Relaxed structures from a DFT study of InMe3 adsorbed on hydroxylated wurtzite ZnO(10-10), with 3.0 terminal OH, 3.0 bridging OH and 3.0 H2O per nm²

They can include metastable forms and reference structures, such as a clean host or a free molecule. Learned potentials proposed many of the starting structures, and made any amorphous part.

A slab (C3H41InO80Zn64), relaxed in r2SCAN+rVV10 with the first 88 atoms held:
189
Lattice="12.9027 0 0 0 10.3924 0 0 0 35" pbc="T T F"
H 1.854 4.167 5.003
H 8.318 4.17 5.008
H 1.847 9.373 5
H 8.319 9.37 5.009
H 6.069 4.037 5.57
H 12.515 4.037 5.569
H 6.075 9.238 5.571
H 12.517 9.236 5.568
O 1.286 4.003 5.761
O 5.088 4.026 5.765
O 7.744 4.007 5.762
O 11.533 4.026 5.764
O 1.282 9.206 5.76
O 5.092 9.226 5.764
O 7.747 9.205 5.763
O 11.533 9.224 5.76
H 4.942 3.122 6.176
H 11.389 3.121 6.174
H 4.946 8.321 6.171
H 11.388 8.32 6.169
H 1.544 2.453 6.562
H 7.999 2.456 6.565
H 1.546 7.647 6.561
H 8.002 7.651 6.565
O 4.84 1.925 7.349
O 11.291 1.925 7.347
Zn 1.596 5.087 7.326
Zn 8.048 5.091 7.327
O 4.841 7.121 7.347
O 11.292 7.121 7.347
Zn 1.595 10.286 7.326
Zn 8.048 10.287 7.33
Zn 4.858 0.016 7.388
Zn 11.307 0.016 7.384
O 1.598 1.899 7.387
O 8.049 1.902 7.389
Zn 4.857 5.213 7.388
Zn 11.308 5.212 7.388
O 1.599 7.095 7.386
O 8.051 7.097 7.39
Zn 3.285 2.573 8.286
Zn 6.37 2.577 8.334
Zn 9.738 2.574 8.288
Zn 12.822 2.575 8.333
O 3.223 4.545 8.29
O 9.675 4.546 8.292
Zn 3.287 7.769 8.285
Zn 6.372 7.772 8.333
Zn 9.739 7.77 8.288
Zn 12.823 7.772 8.332
O 3.223 9.742 8.289
O 9.676 9.742 8.292
O 0.008 4.541 8.365
O 6.46 4.542 8.366
O 0.007 9.737 8.365
O 6.46 9.737 8.367
O 3.217 1.942 10.145
O 9.669 1.943 10.146
O 3.217 7.139 10.144
O 9.669 7.139 10.147
O 0 1.941 10.18
O 6.451 1.942 10.181
Zn 0.002 5.164 10.217
Zn 3.221 5.161 10.169
Zn 6.453 5.164 10.218
Zn 9.673 5.161 10.171
O 0 7.138 10.18
O 6.451 7.138 10.181
Zn 0.001 10.359 10.217
Zn 3.221 10.357 10.169
Zn 6.452 10.36 10.218
Zn 9.673 10.357 10.171
Zn 1.617 2.58 11.08
Zn 4.825 2.575 11.082
Zn 8.068 2.58 11.08
Zn 11.278 2.576 11.082
O 1.624 4.546 11.136
O 4.824 4.545 11.131
O 8.075 4.546 11.136
O 11.277 4.545 11.132
Zn 1.617 7.777 11.079
Zn 4.826 7.771 11.081
Zn 8.068 7.777 11.08
Zn 11.279 7.772 11.082
O 1.623 9.742 11.136
O 4.824 9.74 11.131
O 8.075 9.743 11.136
O 11.276 9.74 11.132
O 1.598 1.963 12.952
O 4.846 1.96 12.958
O 8.048 1.964 12.953
O 11.29 1.96 12.956
Zn 1.604 5.192 12.98
Zn 4.844 5.191 12.976
Zn 8.063 5.193 12.985
Zn 11.29 5.182 12.986
O 1.608 7.159 12.951
O 4.845 7.161 12.962
O 8.038 7.161 12.956
O 11.293 7.154 12.951
Zn 1.605 10.387 12.988
Zn 4.845 10.379 12.985
Zn 8.06 10.387 12.991
Zn 11.288 10.38 12.986
Zn 3.217 2.566 13.878
Zn 6.453 2.566 13.925
Zn 9.667 2.583 13.884
Zn 12.896 2.578 13.916
O 3.226 4.543 13.888
O 6.448 4.549 13.926
O 0.005 4.555 13.92
O 9.67 4.556 13.903
Zn 3.222 7.794 13.883
Zn 6.446 7.79 13.934
Zn 9.667 7.78 13.873
Zn 12.901 7.775 13.907
O 0.002 9.752 13.921
O 3.222 9.764 13.905
O 6.454 9.765 13.94
O 9.67 9.753 13.905
O 3.215 1.952 15.732
O 9.651 1.955 15.726
Zn 3.205 5.234 15.689
Zn 6.466 5.228 15.744
O 3.206 7.172 15.73
O 9.666 7.155 15.713
O 6.446 1.966 15.811
O 12.898 1.955 15.788
Zn 9.765 5.194 15.753
Zn 12.832 5.183 15.782
O 6.449 7.172 15.813
O 12.9 7.153 15.773
Zn 3.303 10.363 15.762
Zn 6.386 10.366 15.812
Zn 9.746 10.384 15.757
Zn 12.831 10.376 15.782
Zn 4.816 2.535 16.726
Zn 11.262 2.617 16.704
O 1.625 4.502 16.684
O 4.823 4.512 16.658
O 8.074 4.513 16.684
O 11.291 4.523 16.721
Zn 11.274 7.82 16.698
O 1.615 9.707 16.698
O 4.832 9.712 16.745
O 8.072 9.711 16.712
O 11.284 9.728 16.723
Zn 1.61 2.501 16.764
Zn 8.08 2.513 16.798
Zn 1.604 7.708 16.775
Zn 8.092 7.711 16.784
Zn 4.813 7.794 16.808
H 1.646 5.092 17.502
H 4.75 5.137 17.462
H 8.144 5.075 17.511
H 1.659 10.264 17.521
H 8.121 10.262 17.542
H 11.184 0.533 17.922
H 11.238 5.74 17.925
H 4.711 0.507 17.971
O 4.549 6.499 18.25
O 1.918 1.416 18.325
O 8.389 1.412 18.336
O 11.034 1.438 18.321
O 1.831 6.533 18.274
O 8.471 6.576 18.282
O 11.078 6.645 18.316
O 4.548 1.417 18.356
H 3.578 6.517 18.435
H 3.558 1.429 18.534
H 10.049 1.447 18.517
H 10.083 6.638 18.486
H 6.367 4.002 18.775
H 1.36 1.583 19.089
H 7.861 1.642 19.108
H 1.311 6.687 19.067
H 7.951 6.754 19.075
H 6.577 8.585 19.389
C 6.57 4.284 19.814
H 7.653 4.364 19.937
In 5.513 6.167 20.27
C 6.605 8.079 20.361
H 6.201 3.479 20.451
H 7.647 8.027 20.688
H 3.009 5.239 20.932
H 6.079 8.723 21.068
H 3.098 6.962 21.341
C 3.64 6.014 21.372
H 3.805 5.756 22.42

A slab (C3H41InO80Zn64), relaxed in r2SCAN+rVV10 with the first 88 atoms held:
189
Lattice="12.9027 0 0 0 10.3924 0 0 0 35" pbc="T T F"
H 1.854 4.167 5.003
H 8.318 4.17 5.008
H 1.847 9.373 5
H 8.319 9.37 5.009
H 6.069 4.037 5.57
H 12.515 4.037 5.569
H 6.075 9.238 5.571
H 12.517 9.236 5.568
O 1.286 4.003 5.761
O 5.088 4.026 5.765
O 7.744 4.007 5.762
O 11.533 4.026 5.764
O 1.282 9.206 5.76
O 5.092 9.226 5.764
O 7.747 9.205 5.763
O 11.533 9.224 5.76
H 4.942 3.122 6.176
H 11.389 3.121 6.174
H 4.946 8.321 6.171
H 11.388 8.32 6.169
H 1.544 2.453 6.562
H 7.999 2.456 6.565
H 1.546 7.647 6.561
H 8.002 7.651 6.565
O 4.84 1.925 7.349
O 11.291 1.925 7.347
Zn 1.596 5.087 7.326
Zn 8.048 5.091 7.327
O 4.841 7.121 7.347
O 11.292 7.121 7.347
Zn 1.595 10.286 7.326
Zn 8.048 10.287 7.33
Zn 4.858 0.016 7.388
Zn 11.307 0.016 7.384
O 1.598 1.899 7.387
O 8.049 1.902 7.389
Zn 4.857 5.213 7.388
Zn 11.308 5.212 7.388
O 1.599 7.095 7.386
O 8.051 7.097 7.39
Zn 3.285 2.573 8.286
Zn 6.37 2.577 8.334
Zn 9.738 2.574 8.288
Zn 12.822 2.575 8.333
O 3.223 4.545 8.29
O 9.675 4.546 8.292
Zn 3.287 7.769 8.285
Zn 6.372 7.772 8.333
Zn 9.739 7.77 8.288
Zn 12.823 7.772 8.332
O 3.223 9.742 8.289
O 9.676 9.742 8.292
O 0.008 4.541 8.365
O 6.46 4.542 8.366
O 0.007 9.737 8.365
O 6.46 9.737 8.367
O 3.217 1.942 10.145
O 9.669 1.943 10.146
O 3.217 7.139 10.144
O 9.669 7.139 10.147
O 0 1.941 10.18
O 6.451 1.942 10.181
Zn 0.002 5.164 10.217
Zn 3.221 5.161 10.169
Zn 6.453 5.164 10.218
Zn 9.673 5.161 10.171
O 0 7.138 10.18
O 6.451 7.138 10.181
Zn 0.001 10.359 10.217
Zn 3.221 10.357 10.169
Zn 6.452 10.36 10.218
Zn 9.673 10.357 10.171
Zn 1.617 2.58 11.08
Zn 4.825 2.575 11.082
Zn 8.068 2.58 11.08
Zn 11.278 2.576 11.082
O 1.624 4.546 11.136
O 4.824 4.545 11.131
O 8.075 4.546 11.136
O 11.277 4.545 11.132
Zn 1.617 7.777 11.079
Zn 4.826 7.771 11.081
Zn 8.068 7.777 11.08
Zn 11.279 7.772 11.082
O 1.623 9.742 11.136
O 4.824 9.74 11.131
O 8.075 9.743 11.136
O 11.276 9.74 11.132
O 1.601 1.964 12.951
O 4.849 1.962 12.96
O 8.047 1.962 12.953
O 11.294 1.958 12.953
Zn 1.608 5.19 12.988
Zn 4.847 5.182 12.985
Zn 8.057 5.191 12.991
Zn 11.289 5.184 12.985
O 1.597 7.158 12.951
O 4.847 7.155 12.957
O 8.045 7.16 12.953
O 11.289 7.156 12.956
Zn 1.604 10.389 12.983
Zn 4.848 10.382 12.981
Zn 8.059 10.385 12.991
Zn 11.287 10.378 12.985
Zn 3.22 2.59 13.869
Zn 6.456 2.582 13.926
Zn 9.669 2.585 13.874
Zn 12.898 2.58 13.91
O 0.002 4.557 13.923
O 3.223 4.561 13.905
O 6.454 4.56 13.94
O 9.67 4.557 13.903
Zn 3.219 7.772 13.871
Zn 6.45 7.774 13.926
Zn 9.664 7.779 13.882
Zn 12.897 7.776 13.912
O 3.222 9.746 13.884
O 0.002 9.753 13.92
O 6.452 9.755 13.935
O 9.67 9.751 13.905
O 3.21 1.955 15.716
O 9.67 1.96 15.714
O 3.214 7.164 15.725
O 9.651 7.154 15.727
Zn 3.28 10.382 15.715
O 0.002 1.96 15.785
O 6.456 1.962 15.808
Zn 3.305 5.199 15.751
Zn 6.386 5.194 15.803
Zn 9.746 5.191 15.753
Zn 12.829 5.187 15.781
O 6.442 7.17 15.808
O 12.893 7.158 15.787
Zn 6.399 10.382 15.794
Zn 9.751 10.388 15.755
Zn 12.826 10.38 15.777
Zn 1.615 2.522 16.74
Zn 4.816 2.634 16.679
Zn 11.271 2.63 16.7
O 1.619 4.521 16.688
O 4.829 4.537 16.738
O 8.07 4.515 16.7
O 11.284 4.537 16.726
Zn 4.813 7.83 16.717
Zn 11.258 7.821 16.703
O 1.617 9.703 16.679
O 8.072 9.708 16.696
O 11.287 9.727 16.724
O 4.817 9.75 16.726
Zn 8.09 2.514 16.776
Zn 1.613 7.693 16.754
Zn 8.072 7.707 16.789
H 1.666 5.075 17.513
H 8.121 5.06 17.532
H 1.662 10.239 17.509
H 8.144 10.267 17.52
H 4.659 0.445 17.775
H 11.232 0.546 17.917
H 4.731 5.748 17.949
H 11.182 5.735 17.919
O 1.967 1.433 18.303
O 4.488 1.351 18.253
O 8.473 1.399 18.291
O 11.081 1.45 18.317
O 1.919 6.617 18.322
O 8.389 6.612 18.334
O 11.033 6.639 18.322
O 4.569 6.655 18.336
H 3.454 1.387 18.39
H 10.087 1.449 18.489
H 10.048 6.648 18.518
H 3.585 6.658 18.524
H 6.395 3.625 18.982
H 1.525 1.63 19.133
H 7.952 1.575 19.082
H 1.346 6.776 19.076
H 7.838 6.788 19.103
H 6.355 9.534 19.12
C 6.513 3.329 20.03
C 6.525 9.885 20.143
H 7.579 3.346 20.268
H 7.603 9.942 20.307
In 5.494 1.411 20.377
H 6.027 4.098 20.634
H 6.106 9.143 20.825
H 3.048 2.404 21.148
H 2.977 0.628 21.19
C 3.591 1.499 21.43
H 3.731 1.52 22.512

A slab (C3H41InO80Zn64), relaxed in r2SCAN+rVV10 with the first 88 atoms held:
189
Lattice="12.9027 0 0 0 10.3924 0 0 0 35" pbc="T T F"
H 1.854 4.167 5.003
H 8.318 4.17 5.008
H 1.847 9.373 5
H 8.319 9.37 5.009
H 6.069 4.037 5.57
H 12.515 4.037 5.569
H 6.075 9.238 5.571
H 12.517 9.236 5.568
O 1.286 4.003 5.761
O 5.088 4.026 5.765
O 7.744 4.007 5.762
O 11.533 4.026 5.764
O 1.282 9.206 5.76
O 5.092 9.226 5.764
O 7.747 9.205 5.763
O 11.533 9.224 5.76
H 4.942 3.122 6.176
H 11.389 3.121 6.174
H 4.946 8.321 6.171
H 11.388 8.32 6.169
H 1.544 2.453 6.562
H 7.999 2.456 6.565
H 1.546 7.647 6.561
H 8.002 7.651 6.565
O 4.84 1.925 7.349
O 11.291 1.925 7.347
Zn 1.596 5.087 7.326
Zn 8.048 5.091 7.327
O 4.841 7.121 7.347
O 11.292 7.121 7.347
Zn 1.595 10.286 7.326
Zn 8.048 10.287 7.33
Zn 4.858 0.016 7.388
Zn 11.307 0.016 7.384
O 1.598 1.899 7.387
O 8.049 1.902 7.389
Zn 4.857 5.213 7.388
Zn 11.308 5.212 7.388
O 1.599 7.095 7.386
O 8.051 7.097 7.39
Zn 3.285 2.573 8.286
Zn 6.37 2.577 8.334
Zn 9.738 2.574 8.288
Zn 12.822 2.575 8.333
O 3.223 4.545 8.29
O 9.675 4.546 8.292
Zn 3.287 7.769 8.285
Zn 6.372 7.772 8.333
Zn 9.739 7.77 8.288
Zn 12.823 7.772 8.332
O 3.223 9.742 8.289
O 9.676 9.742 8.292
O 0.008 4.541 8.365
O 6.46 4.542 8.366
O 0.007 9.737 8.365
O 6.46 9.737 8.367
O 3.217 1.942 10.145
O 9.669 1.943 10.146
O 3.217 7.139 10.144
O 9.669 7.139 10.147
O 0 1.941 10.18
O 6.451 1.942 10.181
Zn 0.002 5.164 10.217
Zn 3.221 5.161 10.169
Zn 6.453 5.164 10.218
Zn 9.673 5.161 10.171
O 0 7.138 10.18
O 6.451 7.138 10.181
Zn 0.001 10.359 10.217
Zn 3.221 10.357 10.169
Zn 6.452 10.36 10.218
Zn 9.673 10.357 10.171
Zn 1.617 2.58 11.08
Zn 4.825 2.575 11.082
Zn 8.068 2.58 11.08
Zn 11.278 2.576 11.082
O 1.624 4.546 11.136
O 4.824 4.545 11.131
O 8.075 4.546 11.136
O 11.277 4.545 11.132
Zn 1.617 7.777 11.079
Zn 4.826 7.771 11.081
Zn 8.068 7.777 11.08
Zn 11.279 7.772 11.082
O 1.623 9.742 11.136
O 4.824 9.74 11.131
O 8.075 9.743 11.136
O 11.276 9.74 11.132
O 1.6 1.964 12.951
O 4.849 1.963 12.96
O 8.047 1.962 12.953
O 11.293 1.958 12.954
Zn 1.607 5.19 12.988
Zn 4.846 5.182 12.985
Zn 8.057 5.19 12.991
Zn 11.289 5.184 12.985
O 1.597 7.159 12.951
O 4.847 7.154 12.956
O 8.045 7.159 12.953
O 11.29 7.156 12.956
Zn 1.605 10.388 12.984
Zn 4.847 10.382 12.981
Zn 8.059 10.385 12.991
Zn 11.287 10.378 12.985
Zn 3.219 2.59 13.868
Zn 6.456 2.581 13.927
Zn 9.668 2.584 13.876
Zn 12.898 2.58 13.91
O 0.002 4.557 13.923
O 3.222 4.561 13.904
O 6.454 4.559 13.939
O 9.671 4.556 13.903
Zn 3.219 7.773 13.871
Zn 6.45 7.774 13.925
Zn 9.665 7.778 13.882
Zn 12.897 7.775 13.912
O 3.222 9.747 13.887
O 0.003 9.753 13.92
O 6.451 9.755 13.935
O 9.67 9.751 13.904
O 3.208 1.955 15.715
O 9.667 1.959 15.717
Zn 3.304 5.202 15.749
O 3.215 7.167 15.725
O 9.653 7.152 15.726
Zn 3.285 10.382 15.72
O 0.001 1.96 15.785
O 6.455 1.962 15.809
Zn 6.387 5.194 15.802
Zn 9.746 5.189 15.754
Zn 12.829 5.187 15.782
O 6.442 7.169 15.806
O 12.894 7.158 15.787
Zn 6.397 10.381 15.795
Zn 9.75 10.387 15.755
Zn 12.826 10.38 15.777
Zn 1.614 2.523 16.738
Zn 4.815 2.637 16.674
Zn 11.269 2.628 16.701
O 1.62 4.522 16.688
O 4.827 4.54 16.733
O 8.071 4.513 16.698
O 11.284 4.535 16.726
Zn 4.814 7.831 16.717
Zn 11.259 7.82 16.703
O 1.617 9.703 16.681
O 8.071 9.704 16.695
O 11.287 9.727 16.723
O 4.819 9.752 16.733
Zn 8.088 2.512 16.783
Zn 1.613 7.693 16.755
Zn 8.073 7.703 16.786
H 1.667 5.075 17.514
H 8.12 5.058 17.531
H 1.661 10.237 17.512
H 8.146 10.265 17.518
H 4.661 0.455 17.791
H 11.232 0.543 17.917
H 4.733 5.75 17.95
H 11.184 5.734 17.919
O 1.967 1.439 18.304
O 4.482 1.364 18.256
O 8.472 1.388 18.292
O 11.082 1.447 18.318
O 1.923 6.619 18.323
O 8.389 6.607 18.331
O 11.035 6.638 18.323
O 4.573 6.656 18.337
H 3.445 1.396 18.389
H 10.089 1.445 18.495
H 10.051 6.646 18.52
H 3.589 6.66 18.526
H 6.345 3.697 18.867
H 7.944 1.542 19.083
H 1.533 1.644 19.137
H 1.35 6.778 19.078
H 7.83 6.766 19.098
H 6.388 9.619 19.254
C 6.497 3.441 19.922
H 7.572 3.445 20.119
C 6.517 10.02 20.265
In 5.472 1.55 20.378
H 6.046 4.243 20.509
H 7.587 10.088 20.469
H 6.077 9.308 20.965
H 3.023 2.583 21.093
H 2.954 0.81 21.221
C 3.566 1.693 21.418
H 3.706 1.766 22.498

A slab (C3H41InO80Zn64), relaxed in r2SCAN+rVV10 with the first 88 atoms held:
189
Lattice="12.9027 0 0 0 10.3924 0 0 0 35" pbc="T T F"
H 1.854 4.167 5.003
H 8.318 4.17 5.008
H 1.847 9.373 5
H 8.319 9.37 5.009
H 6.069 4.037 5.57
H 12.515 4.037 5.569
H 6.075 9.238 5.571
H 12.517 9.236 5.568
O 1.286 4.003 5.761
O 5.088 4.026 5.765
O 7.744 4.007 5.762
O 11.533 4.026 5.764
O 1.282 9.206 5.76
O 5.092 9.226 5.764
O 7.747 9.205 5.763
O 11.533 9.224 5.76
H 4.942 3.122 6.176
H 11.389 3.121 6.174
H 4.946 8.321 6.171
H 11.388 8.32 6.169
H 1.544 2.453 6.562
H 7.999 2.456 6.565
H 1.546 7.647 6.561
H 8.002 7.651 6.565
O 4.84 1.925 7.349
O 11.291 1.925 7.347
Zn 1.596 5.087 7.326
Zn 8.048 5.091 7.327
O 4.841 7.121 7.347
O 11.292 7.121 7.347
Zn 1.595 10.286 7.326
Zn 8.048 10.287 7.33
Zn 4.858 0.016 7.388
Zn 11.307 0.016 7.384
O 1.598 1.899 7.387
O 8.049 1.902 7.389
Zn 4.857 5.213 7.388
Zn 11.308 5.212 7.388
O 1.599 7.095 7.386
O 8.051 7.097 7.39
Zn 3.285 2.573 8.286
Zn 6.37 2.577 8.334
Zn 9.738 2.574 8.288
Zn 12.822 2.575 8.333
O 3.223 4.545 8.29
O 9.675 4.546 8.292
Zn 3.287 7.769 8.285
Zn 6.372 7.772 8.333
Zn 9.739 7.77 8.288
Zn 12.823 7.772 8.332
O 3.223 9.742 8.289
O 9.676 9.742 8.292
O 0.008 4.541 8.365
O 6.46 4.542 8.366
O 0.007 9.737 8.365
O 6.46 9.737 8.367
O 3.217 1.942 10.145
O 9.669 1.943 10.146
O 3.217 7.139 10.144
O 9.669 7.139 10.147
O 0 1.941 10.18
O 6.451 1.942 10.181
Zn 0.002 5.164 10.217
Zn 3.221 5.161 10.169
Zn 6.453 5.164 10.218
Zn 9.673 5.161 10.171
O 0 7.138 10.18
O 6.451 7.138 10.181
Zn 0.001 10.359 10.217
Zn 3.221 10.357 10.169
Zn 6.452 10.36 10.218
Zn 9.673 10.357 10.171
Zn 1.617 2.58 11.08
Zn 4.825 2.575 11.082
Zn 8.068 2.58 11.08
Zn 11.278 2.576 11.082
O 1.624 4.546 11.136
O 4.824 4.545 11.131
O 8.075 4.546 11.136
O 11.277 4.545 11.132
Zn 1.617 7.777 11.079
Zn 4.826 7.771 11.081
Zn 8.068 7.777 11.08
Zn 11.279 7.772 11.082
O 1.623 9.742 11.136
O 4.824 9.74 11.131
O 8.075 9.743 11.136
O 11.276 9.74 11.132
O 8.049 7.156 12.943
O 11.291 7.153 12.946
O 1.611 1.962 12.954
O 4.832 1.958 12.958
O 8.047 1.963 12.951
O 11.294 1.959 12.955
Zn 1.618 5.191 12.989
Zn 4.831 5.186 12.986
Zn 8.057 5.189 12.985
Zn 11.291 5.182 12.98
O 1.62 7.16 12.959
O 4.824 7.16 12.969
Zn 1.624 10.385 12.991
Zn 4.828 10.375 12.988
Zn 8.06 10.389 12.987
Zn 11.292 10.382 12.983
Zn 0.004 2.568 13.912
Zn 3.219 2.594 13.893
Zn 6.443 2.572 13.914
Zn 9.668 2.579 13.874
O 0.005 4.545 13.904
O 6.449 4.55 13.912
O 3.221 4.572 13.938
O 9.671 4.551 13.892
Zn 0 7.788 13.879
Zn 3.216 7.765 13.939
Zn 6.45 7.787 13.895
Zn 9.666 7.781 13.863
O 3.221 9.739 13.928
O 0.007 9.763 13.919
O 6.452 9.763 13.921
O 9.673 9.752 13.9
O 3.215 1.969 15.74
O 9.66 1.959 15.721
Zn 9.745 5.184 15.734
Zn 12.828 5.189 15.747
O 9.661 7.146 15.703
O 12.885 7.156 15.733
Zn 9.75 10.387 15.748
Zn 3.302 0.003 15.771
Zn 6.393 0 15.783
O 6.445 1.973 15.796
O 12.9 1.959 15.79
Zn 3.292 5.184 15.799
Zn 6.4 5.185 15.761
O 3.204 7.157 15.83
O 6.468 7.155 15.755
Zn 12.839 10.38 15.784
Zn 11.263 7.827 16.649
Zn 4.821 2.631 16.728
Zn 11.268 2.625 16.696
O 1.599 4.502 16.693
O 4.854 4.548 16.741
O 8.073 4.514 16.687
O 11.287 4.537 16.711
Zn 4.861 7.841 16.702
O 1.619 9.707 16.702
O 4.846 9.742 16.729
O 8.072 9.701 16.687
O 11.286 9.732 16.722
Zn 1.615 2.492 16.779
Zn 8.073 2.509 16.765
Zn 1.573 7.706 16.779
Zn 8.077 7.691 16.756
H 1.518 5.027 17.526
H 8.143 5.084 17.503
H 1.662 10.258 17.532
H 8.123 10.254 17.513
H 11.196 5.7 17.829
H 11.186 0.542 17.919
H 4.99 5.667 17.856
H 4.744 0.545 17.952
O 1.931 1.406 18.331
O 8.382 1.416 18.319
O 11.034 1.447 18.318
O 4.596 1.453 18.343
O 5.143 6.589 18.265
O 8.454 6.612 18.306
O 11.104 6.608 18.27
O 1.205 6.631 18.357
H 3.617 1.461 18.55
H 10.051 1.454 18.512
H 10.134 6.646 18.52
H 0.263 6.682 18.577
H 3.403 8.795 18.909
H 3.361 4.429 19.049
H 4.536 6.694 19.015
H 7.84 6.726 19.036
H 1.386 1.578 19.103
H 7.816 1.575 19.08
C 3.436 8.501 19.964
C 3.291 4.718 20.104
In 2.272 6.655 20.344
H 4.486 8.48 20.268
H 4.303 4.699 20.515
H 2.956 9.305 20.527
H 2.713 3.948 20.619
H 12.846 7.703 21.354
H 12.782 5.94 21.503
C 0.521 6.815 21.616
H 0.803 6.894 22.667

The free adsorbate (C3H9In), relaxed in r2SCAN+rVV10:
13
C3H9In
In -0.003 -0.002 0.008
C 0.98 -1.793 -0.721
H 0.622 -2.682 -0.202
H 2.062 -1.725 -0.611
H 0.76 -1.915 -1.784
C -1.99 -0.121 0.867
H -2.532 -0.994 0.506
H -2.569 0.777 0.646
H -1.905 -0.202 1.953
C 1.008 1.912 -0.135
H 0.543 2.662 0.504
H 2.06 1.816 0.135
H 0.963 2.268 -1.166
